Relaxed point defects in AlZn2Te2Sb (Cc)

Each is one defect in a periodic cell, named by the atoms that it adds and removes. Nearby atoms may have rearranged, and its site needn't be the most stable one. Unless it was free, the lattice is the bulk crystal's, which may come from another functional.

Mg in place of one Al atom (Al15MgSb16Te32Zn32, charge -1), relaxed in r2SCAN+rVV10:
96
Lattice="4.9826 0 -14.1053 -14.9621 0 -0.0125 -7.481 12.9598 -0.0063" pbc="T T T"
Mg -9.969 1.106 -14.058
Al -2.496 1.053 -14.102
Zn -6.23 3.28 -14.083
Zn 1.232 3.32 -14.081
Zn -9.938 5.421 -14.093
Zn -2.439 5.404 -14.1
Al -13.739 7.547 -14.11
Al -6.258 7.518 -14.101
Zn -9.978 9.779 -14.1
Zn -2.545 9.762 -14.078
Zn -13.622 11.89 -14.099
Zn -6.156 11.856 -14.085
Te -7.362 1.08 -13.212
Te 0.017 1.082 -13.245
Te -3.707 3.25 -13.23
Te -11.268 3.363 -13.191
Sb -7.489 5.373 -13.22
Sb -0.019 5.407 -13.212
Te -3.748 7.529 -13.236
Te -11.224 7.598 -13.249
Te -14.96 9.738 -13.245
Te -7.481 9.705 -13.231
Sb -3.758 11.823 -13.19
Sb -11.193 11.863 -13.214
Zn -7.392 1.072 -10.588
Zn 0.084 1.076 -10.583
Zn -11.26 3.226 -10.574
Zn -3.75 3.18 -10.569
Al -7.509 5.42 -10.587
Al -0.021 5.439 -10.582
Zn -3.689 7.545 -10.577
Zn -11.17 7.56 -10.59
Zn -14.986 9.677 -10.58
Zn -7.492 9.659 -10.57
Al -11.231 11.914 -10.585
Al -3.779 11.872 -10.599
Sb -4.977 1.094 -9.667
Sb 2.514 1.092 -9.692
Te -8.722 3.224 -9.713
Te -1.227 3.232 -9.71
Te -12.479 5.429 -9.695
Te -4.992 5.387 -9.711
Sb -8.737 7.57 -9.689
Sb -1.255 7.58 -9.682
Te -12.458 9.718 -9.713
Te -4.984 9.682 -9.683
Te -16.216 11.883 -9.724
Te -8.715 11.879 -9.721
Al -12.49 1.046 -7.079
Zn -8.743 3.298 -7.053
Al -16.228 7.527 -7.063
Al -8.746 7.529 -7.058
Zn -16.163 11.882 -7.067
Zn -8.659 11.884 -7.058
Al -4.996 1.046 -7.05
Zn -1.255 3.302 -7.046
Zn -12.406 5.433 -7.048
Zn -4.936 5.397 -7.049
Zn -12.48 9.788 -7.05
Zn -5.002 9.758 -7.041
Te -9.976 1.086 -6.189
Te -2.487 1.084 -6.202
Te -6.225 3.238 -6.176
Te -13.69 3.264 -6.226
Sb -9.974 5.388 -6.153
Sb -2.501 5.385 -6.151
Te -13.715 7.58 -6.183
Te -6.234 7.551 -6.179
Te -17.446 9.719 -6.184
Te -9.961 9.727 -6.183
Sb -13.729 11.87 -6.161
Sb -6.223 11.85 -6.176
Zn -13.746 3.157 -3.569
Al -6.264 11.937 -3.55
Zn -9.932 1.074 -3.521
Zn -2.392 1.07 -3.545
Zn -6.235 3.177 -3.509
Al -9.994 5.422 -3.519
Al -2.506 5.426 -3.515
Zn -13.662 7.548 -3.517
Zn -6.189 7.558 -3.515
Zn -17.475 9.67 -3.514
Zn -9.982 9.666 -3.511
Al -13.721 11.913 -3.528
Sb 0.008 1.095 -2.66
Te -11.221 3.235 -2.658
Te -14.953 5.388 -2.664
Te -7.475 5.387 -2.657
Te -14.947 9.716 -2.658
Te -7.463 9.719 -2.653
Te -18.705 11.872 -2.669
Te -11.21 11.88 -2.659
Sb -7.491 1.093 -2.633
Te -3.718 3.224 -2.649
Sb -11.223 7.575 -2.632
Sb -3.748 7.573 -2.628
